Relaxed structures from a DFT study of gaseous CdI; name: cadmium monoiodide

They can include metastable forms and fragments. An ion may have rearranged or come apart. Learned potentials proposed many of the starting structures.

The neutral form of CdI (1 Cd and 1 I atoms, doublet), relaxed in ωB97X-D3(BJ):
2
pbc="F F F"
Cd 1.305 0.108 0.204
I -1.305 -0.108 -0.204

The cation of CdI (1 Cd and 1 I atoms, charge +1, singlet), relaxed in ωB97X-D3(BJ):
2
pbc="F F F"
Cd 1.245 0.085 0.198
I -1.245 -0.085 -0.198

The anion of CdI (1 Cd and 1 I atoms, charge -1, singlet), relaxed in ωB97X-D3(BJ):
2
pbc="F F F"
Cd 1.499 0.103 0.238
I -1.499 -0.103 -0.238
